Relaxed structures from a DFT study of these cases:
- the reaction C2H3O2* + H2O → AcOH + OH* at a full inhibitor layer of acetic acid (bound by AcOH + OH* → C2H3O2* + H2O; 0.7 per nm²) on methylated amorphous SiO2 (a model of SiOCH), with 2.8 Si-CH3 and 1.4 OH per nm²
- H2O adsorbed on a full inhibitor layer of acetic acid (bound by AcOH + OH* → C2H3O2* + H2O; 0.7 per nm²) on methylated amorphous SiO2 (a model of SiOCH), with 2.8 Si-CH3 and 1.4 OH per nm²

They can include metastable forms and reference structures, such as a clean host or a free molecule. Learned potentials proposed many of the starting structures, and made any amorphous part.

A slab (C6H24O58Si29), relaxed in r2SCAN+rVV10 with the first 34 atoms held:
117
Lattice="12.0481 0 0 -0.1842 12.0409 0 0 0 27.5" pbc="T T F"
H 6.495 8.504 6
H 1.397 2.37 6.221
H 5.891 4.253 6.189
H 11.44 11.547 6.235
O 0.269 11.591 6.618
O 0.771 2.226 6.933
O 8.161 3.645 7.092
H 10.633 4.226 7.212
Si 6.606 3.958 7.436
Si 6.571 8.685 7.449
Si 0.771 0.764 7.654
O 7.192 10.182 7.743
H 2.94 4.14 7.884
Si 9.444 3.98 8.027
O 5.941 2.668 8.148
O 7.549 7.546 8.092
O 5.076 8.57 8.086
O 2.237 0.405 8.21
O 6.488 5.182 8.481
O 9.145 0.083 8.704
O 11.695 0.874 8.784
O 9.067 5.368 8.81
O 3.884 10.753 8.875
O 9.703 2.679 8.951
Si 7.654 6.183 8.968
Si 7.948 10.878 9
Si 3.326 0.06 9.347
Si 10.2 1.178 9.301
Si 4.285 9.267 9.312
O 8.806 9.659 9.647
O 2.968 8.441 9.835
O 6.863 11.426 10.101
O 5.329 9.28 10.562
O 2.308 11.819 10.685
Si 3.011 4.3 9.33
O 3.009 5.895 9.465
O 4.474 1.163 9.659
Si 5.362 2.515 9.667
O 4.38 3.746 9.988
O 1.797 3.603 10.149
O 7.307 6.458 10.517
Si 2.848 7.023 10.578
O 6.533 2.626 10.805
O 10.322 1.093 10.905
Si 9.197 9.48 11.215
O 1.406 6.794 11.288
O 11.727 3.267 11.545
O 10.669 10.029 11.499
O 4.136 7.029 11.578
Si 1.303 3.316 11.668
O 9.016 7.966 11.719
Si 7.091 11.468 11.712
Si 10.461 2.348 11.917
O 9.032 3.163 11.861
Si 4.969 8.397 11.917
Si 7.573 2.413 12.029
Si 7.675 7.085 11.953
Si 2 0.295 12.134
O 7.935 0.848 12.061
O 8.172 10.352 12.1
O 1.969 1.928 12.202
O 0.307 11.826 12.293
O 6.41 7.96 12.516
O 1.687 4.576 12.641
O 5.861 11.269 12.74
Si 1.158 6.121 12.751
Si 11.442 10.612 12.79
O 3.985 9.238 12.879
O 8.008 5.96 13.038
O 2.744 11.6 13.238
O 0.267 9.36 13.308
O 10.734 1.84 13.418
O 11.696 6.124 13.354
O 7.063 2.755 13.531
H 9.207 3.885 13.74
O 1.927 7.174 13.739
O 10.425 11.258 13.909
Si 3.347 10.274 13.956
Si 1.133 8.474 14.356
Si 5.957 11.236 14.402
Si 10.28 0.712 14.469
O 9.15 4.26 14.629
Si 8.496 5.761 14.581
H 7.062 9.112 14.681
H 8.271 10.386 14.742
O 8.744 0.999 14.831
O 6.206 0.724 14.925
Si 7.355 1.874 14.905
Si 11.306 6.466 14.937
O 2.263 9.495 14.887
O 4.522 10.721 14.948
O 9.714 6.784 14.969
C 7.262 10.121 15.046
O 1.075 0.915 15.059
H 2.894 1.613 15.346
H 6.231 5.43 15.448
O 0.061 7.839 15.39
H 4.405 1.446 15.497
C 7.089 6.044 15.725
H 6.784 7.091 15.665
O 3.67 2.007 15.77
H 11.38 4.157 15.757
O 11.061 0.943 15.918
C 0.352 1.047 16.022
H 0.886 4.984 15.993
C 11.848 5.098 16.044
H 7.21 10.108 16.137
C 7.182 2.767 16.494
H 6.225 3.29 16.535
H 7.991 3.46 16.696
H 7.346 5.836 16.764
H 11.587 5.317 17.082
H 7.167 2.006 17.278
C 0.808 1.324 17.414
H 1.874 1.535 17.421
H 0.24 2.156 17.831
H 0.594 0.448 18.03

A slab (C6H24O58Si29), relaxed in r2SCAN+rVV10 with the first 34 atoms held:
117
Lattice="12.0481 0 0 -0.1842 12.0409 0 0 0 27.5" pbc="T T F"
H 6.495 8.504 6
H 1.397 2.37 6.221
H 5.891 4.253 6.189
H 11.44 11.547 6.235
O 0.269 11.591 6.618
O 0.771 2.226 6.933
O 8.161 3.645 7.092
H 10.633 4.226 7.212
Si 6.606 3.958 7.436
Si 6.571 8.685 7.449
Si 0.771 0.764 7.654
O 7.192 10.182 7.743
H 2.94 4.14 7.884
Si 9.444 3.98 8.027
O 5.941 2.668 8.148
O 7.549 7.546 8.092
O 5.076 8.57 8.086
O 2.237 0.405 8.21
O 6.488 5.182 8.481
O 9.145 0.083 8.704
O 11.695 0.874 8.784
O 9.067 5.368 8.81
O 3.884 10.753 8.875
O 9.703 2.679 8.951
Si 7.654 6.183 8.968
Si 7.948 10.878 9
Si 3.326 0.06 9.347
Si 10.2 1.178 9.301
Si 4.285 9.267 9.312
O 8.806 9.659 9.647
O 2.968 8.441 9.835
O 6.863 11.426 10.101
O 5.329 9.28 10.562
O 2.308 11.819 10.685
Si 3.017 4.301 9.328
O 3.018 5.896 9.459
O 4.473 1.163 9.658
Si 5.364 2.513 9.667
O 4.382 3.744 9.991
O 1.8 3.608 10.149
O 7.307 6.457 10.517
Si 2.852 7.021 10.575
O 6.535 2.623 10.805
O 10.327 1.097 10.905
Si 9.195 9.481 11.216
O 1.41 6.773 11.283
O 11.729 3.275 11.543
O 10.666 10.034 11.505
O 4.138 7.027 11.577
Si 1.302 3.312 11.661
O 9.018 7.966 11.716
Si 7.087 11.468 11.715
Si 10.463 2.352 11.916
O 9.033 3.163 11.861
Si 4.97 8.397 11.918
Si 7.574 2.411 12.032
Si 7.676 7.086 11.952
Si 2.002 0.288 12.136
O 7.937 0.846 12.062
O 8.167 10.349 12.1
O 1.969 1.928 12.208
O 0.309 11.824 12.294
O 6.41 7.958 12.515
O 1.706 4.565 12.651
O 5.856 11.271 12.74
Si 1.162 6.117 12.752
Si 11.441 10.614 12.796
O 3.982 9.233 12.878
O 8.012 5.961 13.037
O 2.751 11.594 13.233
O 0.262 9.357 13.311
O 10.748 1.843 13.414
O 11.705 6.105 13.359
O 7.065 2.759 13.531
H 9.19 3.881 13.74
O 1.932 7.173 13.731
O 10.428 11.265 13.916
Si 3.352 10.273 13.958
H 2.83 3.639 14.388
Si 1.135 8.473 14.355
Si 5.955 11.245 14.406
Si 10.287 0.722 14.471
O 9.155 4.264 14.626
Si 8.502 5.765 14.58
H 7.072 9.119 14.669
H 8.273 10.399 14.742
O 8.756 1.018 14.838
O 6.213 0.725 14.925
Si 7.349 1.874 14.909
Si 11.314 6.454 14.944
O 2.265 9.492 14.885
H 2.606 2.289 15.043
O 9.723 6.784 14.966
C 7.265 10.126 15.041
O 4.527 10.708 14.951
O 1.102 0.88 15.055
O 2.957 3.173 15.22
H 6.235 5.448 15.449
O 0.072 7.827 15.39
C 7.097 6.057 15.724
H 6.799 7.106 15.663
H 11.304 4.175 15.846
O 11.085 0.975 15.91
H 0.87 4.902 15.946
C 0.374 1.088 16.001
C 11.847 5.094 16.062
H 7.212 10.105 16.132
C 7.185 2.78 16.491
H 6.243 3.329 16.518
H 8.01 3.454 16.696
H 7.354 5.848 16.763
H 11.671 5.37 17.104
H 1.4 2.447 17.23
H 7.142 2.024 17.279
C 0.859 1.505 17.35
H 1.58 0.767 17.704
H 0.049 1.619 18.063

A slab (C6H22O57Si29), relaxed in r2SCAN+rVV10 with the first 34 atoms held:
114
Lattice="12.0481 0 0 -0.1842 12.0409 0 0 0 27.5" pbc="T T F"
H 6.495 8.504 6
H 1.397 2.37 6.221
H 5.891 4.253 6.189
H 11.44 11.547 6.235
O 0.269 11.591 6.618
O 0.771 2.226 6.933
O 8.161 3.645 7.092
H 10.633 4.226 7.212
Si 6.606 3.958 7.436
Si 6.571 8.685 7.449
Si 0.771 0.764 7.654
O 7.192 10.182 7.743
H 2.94 4.14 7.884
Si 9.444 3.98 8.027
O 5.941 2.668 8.148
O 7.549 7.546 8.092
O 5.076 8.57 8.086
O 2.237 0.405 8.21
O 6.488 5.182 8.481
O 9.145 0.083 8.704
O 11.695 0.874 8.784
O 9.067 5.368 8.81
O 3.884 10.753 8.875
O 9.703 2.679 8.951
Si 7.654 6.183 8.968
Si 7.948 10.878 9
Si 3.326 0.06 9.347
Si 10.2 1.178 9.301
Si 4.285 9.267 9.312
O 8.806 9.659 9.647
O 2.968 8.441 9.835
O 6.863 11.426 10.101
O 5.329 9.28 10.562
O 2.308 11.819 10.685
Si 3.013 4.297 9.331
O 3.005 5.891 9.467
O 4.475 1.164 9.66
Si 5.365 2.515 9.668
O 4.383 3.746 9.99
O 1.803 3.594 10.154
O 7.305 6.459 10.516
Si 2.85 7.023 10.579
O 6.539 2.631 10.804
O 10.322 1.089 10.905
Si 9.2 9.479 11.214
O 1.409 6.793 11.293
O 10.676 10.019 11.493
O 11.731 3.26 11.551
O 4.139 7.028 11.576
Si 1.305 3.308 11.671
O 9.016 7.965 11.718
Si 7.088 11.465 11.714
Si 10.471 2.334 11.927
O 9.042 3.153 11.882
Si 4.969 8.398 11.919
Si 7.575 2.412 12.032
Si 7.674 7.088 11.951
Si 2.003 0.285 12.137
O 7.93 0.847 12.06
O 8.174 10.352 12.098
O 1.967 1.922 12.219
O 0.308 11.82 12.29
O 6.411 7.961 12.516
O 1.689 4.571 12.646
O 5.86 11.267 12.744
Si 1.159 6.117 12.753
Si 11.449 10.601 12.785
O 3.986 9.229 12.887
O 8.005 5.959 13.033
O 2.757 11.586 13.223
O 0.28 9.349 13.294
O 10.766 1.813 13.423
O 11.696 6.122 13.353
O 7.06 2.761 13.532
H 9.206 3.885 13.727
O 1.929 7.16 13.749
O 10.412 11.232 13.895
Si 3.349 10.272 13.962
Si 1.138 8.472 14.355
Si 5.949 11.248 14.41
Si 10.281 0.684 14.464
O 9.171 4.267 14.615
Si 8.502 5.761 14.572
H 7.037 9.118 14.718
H 8.264 10.375 14.719
O 8.745 0.991 14.803
O 6.199 0.733 14.928
Si 7.355 1.863 14.897
Si 11.303 6.473 14.932
O 2.269 9.484 14.892
O 9.711 6.793 14.964
O 4.523 10.711 14.956
C 7.259 10.132 15.053
O 1.05 0.439 15.181
H 6.231 5.447 15.425
O 0.059 7.844 15.387
H 11.433 4.154 15.727
C 7.098 6.036 15.723
H 6.813 7.09 15.691
O 11.035 0.899 15.927
C 11.842 5.111 16.049
C 0.321 0.746 16.09
H 0.885 5.049 16.053
H 7.233 10.146 16.145
C 7.249 2.757 16.494
H 6.321 3.325 16.572
H 8.092 3.416 16.671
H 7.351 5.793 16.755
H 11.517 5.303 17.074
H 7.231 1.992 17.275
C 0.751 1.002 17.498
H 1.832 0.931 17.574
H 0.407 1.99 17.809
H 0.274 0.275 18.158

A slab (C4H20O56Si29), relaxed in r2SCAN+rVV10 with the first 34 atoms held:
109
Lattice="12.0481 0 0 -0.1842 12.0409 0 0 0 27.5" pbc="T T F"
H 6.495 8.504 6
H 1.397 2.37 6.221
H 5.891 4.253 6.189
H 11.44 11.547 6.235
O 0.269 11.591 6.618
O 0.771 2.226 6.933
O 8.161 3.645 7.092
H 10.633 4.226 7.212
Si 6.606 3.958 7.436
Si 6.571 8.685 7.449
Si 0.771 0.764 7.654
O 7.192 10.182 7.743
H 2.94 4.14 7.884
Si 9.444 3.98 8.027
O 5.941 2.668 8.148
O 7.549 7.546 8.092
O 5.076 8.57 8.086
O 2.237 0.405 8.21
O 6.488 5.182 8.481
O 9.145 0.083 8.704
O 11.695 0.874 8.784
O 9.067 5.368 8.81
O 3.884 10.753 8.875
O 9.703 2.679 8.951
Si 7.654 6.183 8.968
Si 7.948 10.878 9
Si 3.326 0.06 9.347
Si 10.2 1.178 9.301
Si 4.285 9.267 9.312
O 8.806 9.659 9.647
O 2.968 8.441 9.835
O 6.863 11.426 10.101
O 5.329 9.28 10.562
O 2.308 11.819 10.685
Si 3.015 4.298 9.331
O 3.014 5.893 9.468
O 4.473 1.163 9.661
Si 5.366 2.514 9.669
O 4.383 3.745 9.99
O 1.801 3.6 10.151
O 7.306 6.463 10.516
Si 2.851 7.024 10.58
O 6.536 2.625 10.807
O 10.322 1.086 10.904
Si 9.204 9.481 11.212
O 1.408 6.792 11.287
O 11.726 3.259 11.542
O 10.683 10.026 11.479
O 4.136 7.032 11.582
Si 1.298 3.315 11.667
O 9.019 7.968 11.719
Si 7.093 11.466 11.714
Si 10.465 2.333 11.926
O 9.038 3.156 11.868
Si 4.968 8.402 11.919
Si 7.577 2.413 12.035
Si 7.674 7.091 11.952
Si 2.006 0.293 12.134
O 7.93 0.846 12.07
O 8.179 10.353 12.095
O 1.966 1.928 12.213
O 0.315 11.831 12.334
O 6.409 7.964 12.517
O 1.682 4.575 12.644
Si 1.155 6.124 12.75
O 5.862 11.261 12.74
Si 11.435 10.604 12.785
O 3.975 9.247 12.869
O 8.004 5.961 13.034
O 11.692 6.131 13.348
O 0.27 9.353 13.293
O 2.738 11.614 13.259
O 10.753 1.819 13.418
O 7.069 2.766 13.535
O 1.927 7.17 13.742
H 9.205 3.883 13.752
O 10.394 11.238 13.875
Si 3.353 10.279 13.96
Si 1.134 8.478 14.352
Si 5.964 11.244 14.406
Si 10.315 0.689 14.493
O 9.162 4.275 14.634
Si 8.497 5.771 14.576
H 7.067 9.117 14.705
H 8.28 10.387 14.722
O 6.225 0.727 14.919
O 8.779 1.036 14.852
Si 7.368 1.871 14.905
Si 11.299 6.481 14.929
O 2.265 9.496 14.883
O 4.532 10.711 14.949
O 9.708 6.803 14.959
C 7.276 10.132 15.048
H 6.223 5.468 15.429
O 0.06 7.846 15.386
H 11.467 4.153 15.664
C 7.092 6.058 15.723
H 6.809 7.112 15.683
O 11.249 0.757 15.812
C 11.836 5.109 16.034
H 0.879 5.074 16.077
H 7.244 10.139 16.14
H 11.164 1.523 16.381
C 7.202 2.778 16.491
H 6.276 3.353 16.524
H 8.038 3.438 16.7
H 7.343 5.822 16.757
H 11.469 5.259 17.051
H 7.143 2.022 17.278
